Relaxed point defects in Ba4HfO6 (R-3c)

Each is one defect in a periodic cell, named by the atoms that it adds and removes. Nearby atoms may have rearranged, and its site needn't be the most stable one. Unless it was free, the lattice is the bulk crystal's, which may come from another functional.

K in place of one Ba atom (Ba23Hf6KO36, charge -1), loosely relaxed in r2SCAN:
66
Lattice="5.1954 8.9987 0 10.3908 0 0 0 0 -12.9094" pbc="T T T"
Hf 0 0.001 -12.839
O 9.374 4.61 -11.976
O 12.103 5.809 -11.977
O 9.703 7.576 -11.978
Ba 5.196 3.001 -11.846
Ba 11.833 2.973 -11.808
Ba 7.067 6.265 -11.811
Ba 12.289 8.755 -11.81
O 1.733 0.215 -11.711
O 9.339 1.388 -11.709
O 4.524 7.39 -11.711
Hf 10.392 5.999 -10.755
O 6.221 1.623 -9.85
O 3.492 2.804 -9.85
O 5.877 4.576 -9.849
Ba 3.667 0.007 -9.687
Ba 8.562 3.175 -9.681
Ba 13.751 5.825 -9.681
K 5.2 8.997 -9.685
O 11.076 4.425 -9.526
O 8.69 6.199 -9.523
O 11.415 7.381 -9.526
Hf 5.197 3 -8.617
O 9.72 1.608 -7.661
O 14.534 7.609 -7.66
O 6.928 8.778 -7.66
Ba 7.098 0.248 -7.563
Ba 1.865 2.736 -7.565
Ba 6.634 6.013 -7.56
Ba 10.394 5.997 -7.524
O 4.508 1.424 -7.396
O 6.909 3.188 -7.398
O 4.18 4.384 -7.394
Hf 5.198 8.997 -6.532
O 11.419 4.618 -5.528
O 8.682 5.807 -5.529
O 11.078 7.576 -5.528
Ba 5.202 2.997 -5.398
Ba 8.96 2.99 -5.393
Ba 13.727 6.264 -5.389
Ba 8.494 8.753 -5.387
O 8.682 0.206 -5.232
O 1.035 1.385 -5.234
O 5.878 7.416 -5.232
Hf 10.392 5.999 -4.306
O 4.175 1.621 -3.388
O 6.903 2.802 -3.385
O 4.514 4.573 -3.39
Ba 0.006 0.001 -3.233
Ba 1.873 3.236 -3.231
Ba 7.062 5.763 -3.233
Ba 11.847 8.993 -3.23
O 9.71 4.425 -3.074
O 12.101 6.195 -3.076
O 9.368 7.376 -3.074
Hf 5.197 3 -2.156
O 11.072 1.583 -1.229
O 6.232 7.619 -1.229
O 13.876 8.795 -1.231
Ba 3.304 0.251 -1.074
Ba 8.528 2.731 -1.072
Ba 3.765 6.023 -1.078
Ba 10.394 5.997 -1.066
O 5.885 1.425 -0.933
O 3.491 3.198 -0.932
O 6.223 4.384 -0.934

K in place of one Ba atom (Ba23Hf6KO36, charge +1), loosely relaxed in r2SCAN:
66
Lattice="5.1954 8.9987 0 10.3908 0 0 0 0 -12.9094" pbc="T T T"
Hf 5.186 8.975 -12.833
O 9.704 7.588 -11.961
Ba 5.193 3.043 -11.861
O 9.325 4.618 -11.91
O 12.06 5.77 -11.936
Ba 11.802 2.948 -11.753
Ba 7.065 6.262 -11.817
O 4.497 7.301 -11.809
Ba 12.258 8.74 -11.844
O 1.693 0.186 -11.683
O 9.312 1.352 -11.704
Hf 10.379 6.018 -10.711
O 6.165 1.565 -9.884
Ba 3.642 0.064 -9.808
O 3.51 2.907 -9.821
Ba 8.575 3.135 -9.782
O 5.959 4.532 -9.817
K 15.355 8.733 -9.785
Ba 3.341 5.765 -9.723
O 11.01 4.438 -9.472
O 8.644 6.336 -9.482
O 11.452 7.36 -9.504
Hf 5.24 2.95 -8.642
O 1.171 0.582 -7.936
O 10.273 1.422 -7.911
Ba 6.988 0.149 -7.571
O 14.567 7.589 -7.567
Ba 1.999 2.976 -7.452
Ba 6.634 5.868 -7.545
Ba 10.323 6.024 -7.506
O 4.462 1.377 -7.421
O 7.022 3.06 -7.44
O 4.345 4.377 -7.329
Hf 15.493 8.915 -6.332
O 11.445 4.67 -5.504
O 8.673 5.777 -5.488
O 11.033 7.616 -5.509
Ba 5.316 2.889 -5.396
O 8.642 0.273 -5.284
Ba 9.003 3.036 -5.268
Ba 13.718 6.154 -5.33
O 6.006 7.474 -5.291
O 0.956 1.395 -5.193
Ba 8.523 8.785 -5.246
Hf 10.399 6.026 -4.273
O 4.555 4.546 -3.454
O 4.175 1.596 -3.399
O 6.95 2.773 -3.361
Ba 1.884 3.236 -3.182
Ba 7.079 5.747 -3.18
Ba 11.854 8.987 -3.167
Ba 0.002 0.001 -3.136
O 9.708 4.43 -3.069
O 12.102 6.2 -3.062
O 9.372 7.401 -3.055
Hf 5.207 2.99 -2.164
O 11.06 1.573 -1.212
O 6.243 7.628 -1.245
O 13.866 8.799 -1.24
Ba 3.74 5.997 -1.094
Ba 3.31 0.255 -1.042
Ba 8.516 2.731 -1.049
O 3.498 3.197 -0.956
O 6.215 4.383 -0.96
Ba 10.381 5.969 -1.035
O 5.88 1.428 -0.924

K in place of one Ba atom (Ba23Hf6KO36, charge +2, atomic moments summing to 0.9 μB), loosely relaxed in r2SCAN:
66
Lattice="5.1954 8.9987 0 10.3908 0 0 0 0 -12.9094" pbc="T T T"
Hf 0.007 -0.001 -12.878
O 12.224 5.709 -11.999
O 9.761 7.443 -12.033
Ba 11.885 2.921 -11.856
O 9.356 4.637 -11.851
Ba 7.142 6.314 -11.865
O 1.77 0.212 -11.827
Ba 5.2 3.143 -11.834
Ba 12.299 8.844 -11.813
O 9.449 1.324 -11.567
O 4.586 7.423 -11.642
Hf 10.648 5.98 -10.892
K 3.972 0.201 -10.082
O 6.225 1.675 -9.868
O 3.483 2.971 -9.825
Ba 8.575 3.086 -9.701
O 5.978 4.603 -9.743
Ba 3.451 5.819 -9.635
O 11.442 7.362 -9.586
Ba 5.635 8.863 -9.642
O 10.876 4.55 -9.414
O 7.818 7.083 -9.145
Hf 5.179 2.987 -8.637
O 7.839 8.038 -8.047
O 9.859 1.465 -7.787
Ba 6.98 0.212 -7.653
O 14.707 7.607 -7.675
Ba 10.064 6.26 -7.608
Ba 1.79 2.96 -7.543
O 4.428 1.397 -7.418
O 6.876 3.06 -7.33
O 4.178 4.342 -7.308
Ba 6.444 5.799 -7.208
Hf 10.157 0.036 -6.343
O 11.323 4.694 -5.674
O 11.008 7.598 -5.553
O 8.595 5.785 -5.463
O 1.042 1.362 -5.377
Ba 5.136 2.832 -5.355
Ba 8.892 3.057 -5.366
Ba 13.62 6.177 -5.371
Ba 8.45 8.707 -5.298
O 8.566 0.236 -5.245
O 5.869 7.533 -5.224
Hf 10.358 5.992 -4.351
O 4.499 4.533 -3.451
O 6.886 2.766 -3.377
O 4.144 1.567 -3.32
Ba 10.373 0.082 -3.166
Ba 1.876 3.249 -3.224
Ba 7.038 5.762 -3.188
Ba 11.792 8.971 -3.181
O 9.706 4.374 -3.128
O 12.094 6.148 -3.129
O 9.382 7.351 -3.047
Hf 5.186 2.992 -2.142
O 6.186 7.627 -1.274
O 11.033 1.633 -1.221
O 13.857 8.824 -1.2
Ba 3.365 0.212 -1.067
Ba 8.49 2.734 -1.072
Ba 10.411 5.879 -1.145
Ba 3.79 6.021 -1.102
O 6.216 4.418 -0.963
O 5.884 1.471 -0.864
O 3.477 3.232 -0.94

Bi in place of one Hf atom (Ba24BiHf5O36, charge +1), loosely relaxed in r2SCAN:
66
Lattice="5.1954 8.9987 0 10.3908 0 0 0 0 -12.9094" pbc="T T T"
O 9.36 4.619 -11.976
O 12.099 5.794 -11.974
O 9.712 7.581 -11.977
Ba 5.195 3.002 -11.833
Ba 11.858 3.043 -11.805
Ba 7.104 6.201 -11.804
Ba 12.213 8.747 -11.811
O 1.753 0.177 -11.676
O 9.363 1.426 -11.671
O 4.476 7.392 -11.671
Hf 10.389 5.998 -10.743
O 6.226 1.617 -9.842
O 3.483 2.798 -9.841
O 5.877 4.582 -9.84
Ba 3.757 -0.001 -9.65
Ba 8.517 3.257 -9.652
Ba 13.698 5.745 -9.647
Ba 5.2 8.997 -9.643
O 11.084 4.425 -9.524
O 8.681 6.186 -9.523
O 11.406 7.39 -9.526
Hf 5.195 2.999 -8.614
O 9.706 1.572 -7.686
O 14.567 7.618 -7.685
O 6.899 8.804 -7.684
Ba 7.072 0.25 -7.522
Ba 1.877 2.751 -7.527
Ba 6.638 5.991 -7.522
Ba 10.39 6.001 -7.517
O 4.514 1.419 -7.39
O 6.906 3.197 -7.392
O 4.168 4.378 -7.39
Hf -0.001 0 -6.453
O 11.417 4.618 -5.518
O 8.681 5.799 -5.519
O 11.071 7.578 -5.518
Ba 5.199 2.998 -5.392
Ba 8.946 3.006 -5.388
Ba 13.707 6.245 -5.387
Ba 8.513 8.743 -5.384
O 8.687 0.194 -5.221
O 1.02 1.382 -5.223
O 5.878 7.425 -5.222
Hf 10.39 5.998 -4.295
O 4.179 1.61 -3.385
O 6.906 2.813 -3.382
O 4.503 4.574 -3.384
Ba 0.001 0.001 -3.267
Ba 6.626 0 -3.258
Ba 1.889 3.255 -3.258
Ba 7.072 5.743 -3.262
O 9.709 4.414 -3.068
O 12.104 6.2 -3.07
O 9.36 7.379 -3.066
Hf 5.194 2.999 -2.165
O 11.111 1.604 -1.237
O 6.222 7.569 -1.238
O 13.833 8.821 -1.237
Ba 3.376 0.249 -1.102
Ba 8.484 2.797 -1.1
Ba 3.723 5.955 -1.101
Ba 10.394 5.996 -1.074
O 5.875 1.418 -0.931
O 3.487 3.203 -0.932
O 6.226 4.381 -0.934
Bi 5.194 8.998 0

Bi in place of one Hf atom (Ba24BiHf5O36, charge -1), loosely relaxed in r2SCAN:
66
Lattice="5.1954 8.9987 0 10.3908 0 0 0 0 -12.9094" pbc="T T T"
Bi 10.386 0.004 -12.907
O 9.35 4.637 -12.008
O 12.084 5.774 -12.014
O 9.732 7.574 -12.009
Ba 5.197 3 -11.795
Ba 11.831 3.01 -11.841
Ba 7.09 6.236 -11.846
Ba 12.246 8.739 -11.841
O 1.915 0.318 -11.523
O 9.156 1.492 -11.524
O 4.515 7.18 -11.522
Hf 10.392 5.996 -10.785
O 6.163 1.592 -9.786
O 3.493 2.866 -9.785
O 5.929 4.539 -9.786
Ba 3.77 0.007 -9.655
Ba 8.507 3.261 -9.652
Ba 13.697 5.736 -9.651
Ba 5.196 8.995 -9.695
O 11.055 4.409 -9.555
O 8.683 6.218 -9.558
O 11.431 7.371 -9.556
Hf 5.196 3 -8.57
O 9.715 1.575 -7.677
O 14.563 7.616 -7.677
O 6.9 8.801 -7.675
Ba 10.39 5.997 -7.569
Ba 7.087 0.245 -7.534
Ba 1.87 2.753 -7.534
Ba 6.64 6.004 -7.536
O 4.489 1.431 -7.329
O 6.909 3.168 -7.329
O 4.196 4.396 -7.326
Hf 5.194 8.995 -6.453
O 11.39 4.601 -5.584
O 8.678 5.834 -5.583
O 11.101 7.563 -5.585
Ba 8.943 2.994 -5.374
Ba 13.72 6.247 -5.371
Ba 8.507 8.759 -5.371
Ba 5.199 2.994 -5.342
O 8.687 0.198 -5.23
O 1.022 1.378 -5.232
O 5.877 7.422 -5.229
Hf 10.391 6 -4.341
O 6.903 2.779 -3.351
O 4.531 4.584 -3.353
O 4.151 1.629 -3.35
Ba 1.886 3.264 -3.261
Ba 7.081 5.731 -3.253
Ba 11.811 8.993 -3.255
Ba 10.388 0.002 -3.212
O 9.657 4.459 -3.127
O 12.092 6.131 -3.122
O 9.426 7.406 -3.125
Hf 5.197 2.998 -2.121
O 11.069 1.821 -1.388
O 6.436 7.504 -1.392
O 13.669 8.683 -1.384
Ba 3.344 0.252 -1.064
Ba 8.495 2.766 -1.069
Ba 3.749 5.987 -1.072
Ba 10.384 5.997 -1.114
O 5.856 1.422 -0.894
O 3.5 3.222 -0.897
O 6.23 4.362 -0.895

P in place of one O atom (Ba24Hf6O35P, charge -1), loosely relaxed in r2SCAN:
66
Lattice="5.1954 8.9987 0 10.3908 0 0 0 0 -12.9094" pbc="T T T"
O 9.43 4.671 -12.076
O 12.124 5.945 -12.035
O 9.7 7.672 -12.011
Ba 7.076 6.273 -11.886
Ba 5.075 3.013 -11.829
O 4.517 7.401 -11.777
Ba 12.276 8.793 -11.826
O 1.719 0.205 -11.737
O 9.375 1.365 -11.729
Ba 11.765 2.981 -11.714
Hf 10.414 6.081 -10.786
Ba 8.319 3.351 -10.021
O 6.125 1.634 -9.864
O 5.799 4.603 -9.853
O 3.431 2.802 -9.799
O 11.215 4.583 -9.672
Ba 13.675 5.754 -9.665
Ba 5.326 8.748 -9.697
Ba 3.751 0.002 -9.649
O 8.678 6.193 -9.594
O 11.359 7.442 -9.5
Hf 5.18 3.011 -8.597
P 9.653 1.928 -7.952
Ba 10.35 5.753 -7.559
O 14.6 7.57 -7.626
O 6.956 8.676 -7.6
Ba 7.016 0.199 -7.542
Ba 6.664 5.935 -7.518
O 4.503 1.428 -7.356
Ba 2.04 2.729 -7.355
O 4.157 4.429 -7.378
O 6.782 3.239 -7.35
Hf 5.246 8.9 -6.401
O 11.072 7.496 -5.58
O 8.692 5.728 -5.485
Ba 5.187 3.026 -5.367
O 11.464 4.581 -5.437
Ba 13.706 6.233 -5.37
Ba 8.563 8.696 -5.381
O 8.711 0.112 -5.183
O 1.093 1.286 -5.159
Ba 8.913 2.975 -5.203
O 5.907 7.334 -5.184
Hf 10.415 5.983 -4.307
O 4.2 1.615 -3.365
O 4.528 4.583 -3.351
O 6.9 2.803 -3.347
Ba 1.877 3.224 -3.183
Ba 7.083 5.755 -3.209
Ba 5.214 8.948 -3.212
Ba 11.839 8.989 -3.228
O 12.12 6.235 -3.073
O 9.378 7.394 -3.102
O 9.731 4.431 -3.012
Hf 5.194 3.003 -2.132
O 11.067 1.577 -1.263
O 13.866 8.81 -1.257
O 6.25 7.602 -1.238
Ba 3.315 0.268 -1.073
Ba 8.532 2.772 -1.087
Ba 3.724 6.015 -1.081
Ba 10.419 6.078 -1.084
O 5.881 1.433 -0.901
O 3.465 3.193 -0.941
O 6.219 4.38 -0.889
Hf 10.385 0.017 -0.016

P in place of one O atom (Ba24Hf6O35P, charge +1), loosely relaxed in r2SCAN:
66
Lattice="5.1954 8.9987 0 10.3908 0 0 0 0 -12.9094" pbc="T T T"
Hf 10.367 0.034 -12.906
O 9.435 4.711 -12.138
O 12.135 5.934 -11.996
O 9.675 7.678 -11.967
Ba 5.044 3.031 -11.893
Ba 11.766 3.044 -11.852
Ba 7.052 6.327 -11.897
Ba 12.227 8.807 -11.852
O 9.333 1.434 -11.762
O 1.669 0.267 -11.67
O 4.519 7.453 -11.661
Hf 10.405 6.056 -10.781
Ba 8.252 3.412 -10.205
O 6.074 1.601 -9.89
O 3.393 2.839 -9.764
O 5.826 4.528 -9.781
Ba 10.274 0.056 -9.683
O 11.122 4.477 -9.687
Ba 13.654 5.79 -9.692
Ba 8.848 8.96 -9.708
O 8.631 6.201 -9.599
O 11.359 7.362 -9.485
Hf 5.038 2.918 -8.707
P 9.125 2.209 -7.746
O 14.598 7.573 -7.668
O 6.751 8.994 -7.696
Ba 6.61 5.993 -7.579
Ba 6.932 0.024 -7.536
Ba 10.244 5.677 -7.549
Ba 1.901 2.727 -7.366
O 4.525 1.436 -7.35
O 7.53 2.732 -7.258
O 4.417 4.334 -7.299
Hf 5.149 8.882 -6.345
O 10.982 7.504 -5.628
Ba 5.484 2.935 -5.417
O 11.466 4.585 -5.448
O 8.659 5.652 -5.439
Ba 8.526 8.754 -5.369
Ba 13.726 6.14 -5.343
O 5.933 7.377 -5.263
O 8.664 0.046 -5.15
O 0.984 1.324 -5.168
Ba 9.071 2.926 -4.889
Hf 10.406 6.022 -4.315
O 4.234 1.658 -3.46
O 4.595 4.571 -3.434
O 6.961 2.799 -3.258
Ba 1.924 3.252 -3.199
Ba 7.104 5.761 -3.186
Ba 5.219 8.897 -3.179
Ba 11.845 8.986 -3.208
O 12.144 6.26 -3.12
O 9.372 7.441 -3.134
O 9.766 4.514 -2.93
Hf 5.203 3.016 -2.171
O 11.063 1.559 -1.274
O 6.234 7.617 -1.184
O 13.864 8.784 -1.228
Ba 3.303 0.289 -1.092
Ba 8.54 2.819 -1.078
Ba 3.747 6.029 -1.078
Ba 10.462 6.18 -1.092
O 3.45 3.213 -0.986
O 5.822 1.433 -0.898
O 6.181 4.391 -0.876

P in place of one O atom (Ba24Hf6O35P, charge +3), relaxed in r2SCAN:
66
Lattice="5.1954 8.9987 0 10.3908 0 0 0 0 -12.9094" pbc="T T T"
O 9.381 4.681 -12.131
Ba 5.05 3.009 -11.889
Ba 11.777 3.009 -11.864
O 12.132 5.785 -11.908
Ba 7.062 6.314 -11.922
O 9.685 7.598 -11.921
O 9.341 1.406 -11.755
Ba 12.204 8.76 -11.83
O 1.652 0.211 -11.695
O 4.516 7.438 -11.663
Hf 10.372 5.963 -10.749
Ba 8.31 3.335 -10.173
O 6.062 1.527 -9.883
O 3.395 2.814 -9.762
O 5.86 4.468 -9.78
Ba 8.817 8.922 -9.763
Ba 10.254 0.039 -9.724
Ba 13.694 5.741 -9.718
O 10.936 4.292 -9.617
O 8.603 6.153 -9.564
O 11.394 7.206 -9.473
Hf 5.052 2.872 -8.698
O 6.826 8.909 -7.72
Ba 11.97 8.916 -7.696
Ba 6.653 5.863 -7.629
O 14.626 7.572 -7.637
P 8.827 2.158 -7.512
Ba 10.242 5.682 -7.505
O 4.497 1.385 -7.36
Ba 1.907 2.762 -7.4
O 7.367 2.931 -7.39
O 4.375 4.27 -7.287
Hf 5.361 8.8 -6.434
O 8.754 0.998 -6.295
O 11.12 7.571 -5.563
Ba 5.492 2.849 -5.396
O 11.484 4.604 -5.428
O 8.722 5.778 -5.386
Ba 13.781 5.996 -5.397
Ba 8.612 8.756 -5.301
O 0.946 1.29 -5.215
O 5.828 7.382 -5.178
Ba 9.155 3.157 -4.806
Hf 10.513 6.092 -4.255
O 4.642 4.53 -3.467
O 4.252 1.627 -3.433
O 7.013 2.734 -3.257
Ba 1.963 3.224 -3.187
Ba 15.422 8.958 -3.181
Ba 7.117 5.817 -3.143
O 12.251 6.299 -3.119
O 9.478 7.484 -3.066
Ba 6.573 0.019 -3.043
O 9.846 4.579 -2.869
Hf 5.227 3.019 -2.164
O 11.038 1.523 -1.329
O 6.161 7.642 -1.312
O 13.809 8.775 -1.194
Ba 3.282 0.276 -1.094
Ba 3.763 5.998 -1.081
Ba 8.548 2.845 -1.035
O 3.472 3.207 -1.004
Ba 10.543 6.159 -1.032
O 5.819 1.41 -0.879
O 6.194 4.388 -0.892
Hf 10.344 0.013 -0.017

P in place of one O atom (Ba24Hf6O35P, atomic moments summing to 0.6 μB), relaxed in r2SCAN:
66
Lattice="5.1954 8.9987 0 10.3908 0 0 0 0 -12.9094" pbc="T T T"
O 9.433 4.686 -12.105
O 12.134 5.934 -12.019
O 9.7 7.666 -11.996
Ba 7.071 6.301 -11.905
Ba 5.051 3.016 -11.841
Ba 11.778 3.007 -11.782
Ba 12.258 8.794 -11.839
O 1.707 0.218 -11.711
O 9.373 1.385 -11.725
O 4.529 7.416 -11.735
Hf 10.419 6.069 -10.783
Ba 8.293 3.381 -10.111
O 6.118 1.609 -9.892
O 3.441 2.803 -9.777
O 5.808 4.587 -9.847
O 11.184 4.526 -9.681
Ba 13.68 5.738 -9.67
Ba 5.221 8.862 -9.711
Ba 8.93 8.997 -9.681
O 8.661 6.184 -9.598
O 11.365 7.401 -9.483
Hf 5.198 2.975 -8.615
P 9.546 2.059 -7.871
O 6.869 8.818 -7.657
Ba 10.323 5.711 -7.559
O 14.586 7.592 -7.647
Ba 6.983 0.143 -7.542
Ba 6.67 5.921 -7.546
Ba 2.037 2.73 -7.391
O 6.892 3.155 -7.419
O 4.504 1.423 -7.346
O 4.208 4.382 -7.343
Hf 5.228 8.872 -6.37
O 11.05 7.504 -5.609
O 8.68 5.717 -5.472
Ba 5.294 3.004 -5.374
O 11.468 4.585 -5.441
Ba 13.707 6.201 -5.362
Ba 8.557 8.724 -5.378
O 8.694 0.12 -5.199
O 1.05 1.299 -5.162
O 5.918 7.347 -5.219
Ba 8.985 2.98 -5.082
Hf 10.419 6.006 -4.312
O 4.218 1.629 -3.396
O 4.554 4.584 -3.378
O 6.937 2.809 -3.315
Ba 1.901 3.234 -3.193
Ba 7.095 5.764 -3.186
Ba 5.204 8.938 -3.198
Ba 11.839 8.997 -3.219
O 12.134 6.251 -3.094
O 9.386 7.417 -3.115
O 9.742 4.459 -2.992
Hf 5.204 3.01 -2.14
O 11.07 1.571 -1.268
O 6.247 7.614 -1.231
O 13.868 8.808 -1.242
Ba 3.319 0.276 -1.083
Ba 8.536 2.789 -1.077
Ba 3.745 6.02 -1.075
Ba 10.441 6.11 -1.09
O 3.462 3.202 -0.96
O 5.865 1.435 -0.899
O 6.21 4.384 -0.88
Hf 10.385 0.025 -0.014

P in place of one O atom (Ba24Hf6O35P, charge +2, atomic moments summing to 0.6 μB), loosely relaxed in r2SCAN:
66
Lattice="5.1954 8.9987 0 10.3908 0 0 0 0 -12.9094" pbc="T T T"
O 9.401 4.72 -12.15
Ba 5.048 3.003 -11.897
Ba 11.766 3.034 -11.865
O 12.123 5.87 -11.942
Ba 7.047 6.338 -11.912
O 9.688 7.653 -11.934
O 9.328 1.432 -11.763
Ba 12.226 8.788 -11.849
O 1.667 0.249 -11.686
O 4.51 7.455 -11.656
Hf 10.383 6.029 -10.759
Ba 8.25 3.404 -10.263
O 6.091 1.581 -9.864
O 3.391 2.827 -9.767
O 5.847 4.507 -9.788
Ba 10.292 0.07 -9.708
O 10.976 4.361 -9.658
Ba 13.659 5.779 -9.7
Ba 8.835 8.939 -9.709
O 8.606 6.188 -9.588
O 11.369 7.292 -9.45
Hf 5.035 2.914 -8.716
O 1.557 0.026 -7.713
P 9.06 2.304 -7.697
O 14.603 7.615 -7.701
Ba 6.625 5.98 -7.616
Ba 10.238 5.687 -7.527
Ba 12.095 8.989 -7.549
Ba 1.935 2.754 -7.351
O 4.542 1.445 -7.338
O 7.542 2.809 -7.273
O 4.422 4.338 -7.309
Hf 5.205 8.838 -6.343
O 10.991 7.51 -5.624
Ba 5.487 2.958 -5.4
O 11.473 4.591 -5.437
O 8.669 5.654 -5.419
Ba 13.715 6.137 -5.351
O 8.671 0.15 -5.272
O 5.932 7.365 -5.267
Ba 8.559 8.765 -5.349
O 0.974 1.331 -5.212
Ba 9.106 2.961 -4.828
Hf 10.419 6.034 -4.295
O 4.247 1.661 -3.47
O 4.597 4.573 -3.433
O 6.973 2.807 -3.257
Ba 6.656 0.002 -3.206
Ba 1.942 3.252 -3.194
Ba 7.114 5.771 -3.167
Ba 5.176 8.915 -3.185
O 12.163 6.272 -3.125
O 9.396 7.456 -3.121
O 9.783 4.529 -2.905
Hf 5.212 3.015 -2.166
O 11.055 1.551 -1.29
O 6.211 7.618 -1.211
O 13.853 8.778 -1.228
Ba 3.299 0.284 -1.103
Ba 8.536 2.823 -1.068
Ba 3.747 6.022 -1.077
Ba 10.495 6.19 -1.076
O 3.456 3.207 -0.989
O 5.82 1.419 -0.907
O 6.174 4.389 -0.868
Hf 10.358 0.031 -0.01

Mg in place of one Hf atom (Ba24Hf5MgO36), loosely relaxed in r2SCAN:
66
Lattice="5.1954 8.9987 0 10.3908 0 0 0 0 -12.9094" pbc="T T T"
Mg 0.27 0.222 -12.897
O 14.626 7.701 -12.227
O 9.318 4.729 -12.044
O 9.757 7.622 -11.988
O 12.115 5.75 -11.945
Ba 7.101 6.346 -11.947
Ba 5.181 3.012 -11.833
Ba 11.807 2.968 -11.79
Ba 12.203 8.859 -11.728
O 1.784 0.185 -11.568
O 9.414 1.579 -11.547
Hf 10.383 6.03 -10.771
O 5.759 4.663 -9.862
O 6.195 1.668 -9.824
O 3.449 2.838 -9.818
Ba 15.475 8.931 -9.792
Ba 3.687 0.016 -9.673
Ba 8.519 3.286 -9.676
Ba 13.605 5.684 -9.587
O 8.664 6.225 -9.566
O 11.055 4.44 -9.527
O 11.413 7.394 -9.517
Hf 5.163 3.015 -8.603
O 9.703 1.546 -7.716
O 14.535 7.592 -7.673
O 6.851 8.811 -7.695
Ba 6.603 6.017 -7.568
Ba 7.052 0.25 -7.543
Ba 1.836 2.704 -7.511
Ba 10.325 5.991 -7.535
O 4.482 1.456 -7.374
O 6.88 3.246 -7.408
O 4.123 4.387 -7.368
Hf 15.542 8.979 -6.442
O 11.078 7.573 -5.585
O 11.404 4.594 -5.543
O 8.687 5.813 -5.505
Ba 5.219 3.031 -5.39
Ba 13.713 6.214 -5.398
Ba 8.457 8.723 -5.362
Ba 8.955 2.988 -5.344
O 8.633 0.195 -5.248
O 5.847 7.428 -5.198
O 0.962 1.329 -5.141
Hf 10.408 5.984 -4.315
O 4.269 1.567 -3.417
O 6.976 2.765 -3.394
O 4.572 4.534 -3.372
Ba 11.766 8.99 -3.376
Ba 1.879 3.158 -3.232
Ba 7.112 5.772 -3.209
O 12.182 6.245 -3.119
O 9.469 7.417 -3.112
Ba 15.432 8.908 -3.081
O 9.756 4.472 -3.044
Hf 5.295 2.939 -2.165
O 11.037 1.661 -1.359
O 6.46 7.611 -1.374
Ba 3.322 0.257 -1.083
Ba 3.769 5.798 -1.148
Ba 10.499 6.087 -1.089
Ba 8.606 2.807 -0.958
O 3.553 3.093 -0.961
O 6.032 1.389 -0.939
O 6.221 4.366 -0.92
O 14.073 8.353 -0.578

Mg in place of one Hf atom (Ba24Hf5MgO36, charge -1, atomic moments summing to 0.9 μB), loosely relaxed in r2SCAN:
66
Lattice="5.1954 8.9987 0 10.3908 0 0 0 0 -12.9094" pbc="T T T"
O 9.361 4.616 -12.002
O 12.085 5.8 -12.001
O 9.708 7.57 -12.001
Ba 11.792 2.94 -11.862
Ba 7.045 6.318 -11.867
Ba 12.332 8.738 -11.867
Ba 5.187 3.008 -11.822
O 1.782 0.223 -11.631
O 9.31 1.433 -11.632
O 4.488 7.339 -11.624
Hf 10.384 5.997 -10.781
Ba 10.387 0.001 -9.781
O 6.199 1.618 -9.817
O 3.487 2.821 -9.81
O 5.888 4.565 -9.809
Ba 3.762 0.006 -9.695
Ba 8.507 3.26 -9.696
Ba 13.695 5.741 -9.695
O 11.052 4.414 -9.538
O 8.676 6.211 -9.542
O 11.418 7.373 -9.545
Hf 5.19 2.999 -8.589
O 9.697 1.568 -7.686
O 14.564 7.615 -7.688
O 6.894 8.804 -7.692
Ba 7.082 0.245 -7.547
Ba 1.86 2.736 -7.545
Ba 6.626 6.006 -7.539
Ba 10.383 6.006 -7.55
O 4.499 1.422 -7.36
O 6.905 3.184 -7.359
O 4.175 4.385 -7.354
Hf 15.584 8.997 -6.456
O 11.4 4.609 -5.562
O 8.674 5.812 -5.556
O 11.082 7.569 -5.555
Ba 5.194 2.989 -5.366
Ba 8.95 2.99 -5.369
Ba 13.718 6.253 -5.368
Ba 8.498 8.747 -5.373
O 8.685 0.189 -5.223
O 1.016 1.378 -5.224
O 5.879 7.428 -5.225
Hf 10.387 5.996 -4.323
O 4.149 1.623 -3.371
O 6.897 2.782 -3.371
O 4.524 4.58 -3.377
Ba 12.271 3.264 -3.218
Ba 7.074 5.728 -3.22
Ba 11.813 8.99 -3.213
O 9.689 4.43 -3.103
O 12.091 6.174 -3.104
O 9.376 7.379 -3.1
Ba 15.578 8.997 -3.131
Hf 5.189 2.997 -2.134
O 11.091 1.653 -1.287
O 6.269 7.561 -1.29
O 13.793 8.772 -1.286
Ba 8.537 2.679 -1.055
Ba 10.384 5.99 -1.094
Ba 3.252 0.257 -1.044
Ba 3.79 6.057 -1.049
O 5.871 1.428 -0.91
O 3.488 3.196 -0.914
O 6.217 4.374 -0.914
Mg 0.002 0.005 0.001
